Relaxed structures: Au3In with Fe on 4 of 18 Au sites and Pb on 2 of 6 In sites

The cell and atoms relaxed within their starting symmetry. The learned potential PET-MAD chose the sites of any additives.

The crystal (Au14Fe4In4Pb2), relaxed in r2SCAN:
{"group": "P-1", "cell": {"a": 7.289, "b": 7.505, "c": 9.119, "alpha": 79.07, "beta": 81.57, "gamma": 68.83}, "sites": [["Au", "2i", 0.0098, 0.3849, 0.1575], ["Au", "2i", 0.132, 0.3073, 0.6636], ["Au", "2i", 0.1727, 0.6744, 0.0797], ["Au", "2i", 0.2161, 0.0214, 0.932], ["Au", "2i", 0.3333, 0.6973, 0.7494], ["Au", "2i", 0.4398, 0.6607, 0.3867], ["Au", "2i", 0.4975, 0.0111, 0.325], ["Fe", "2i", 0.0874, 0.7158, 0.546], ["Fe", "2i", 0.1896, 0.9966, 0.5265], ["In", "2i", 0.1155, 0.9794, 0.2441], ["In", "2i", 0.2688, 0.3869, 0.3625], ["Pb", "2i", 0.4118, 0.2959, 0.9513]]}
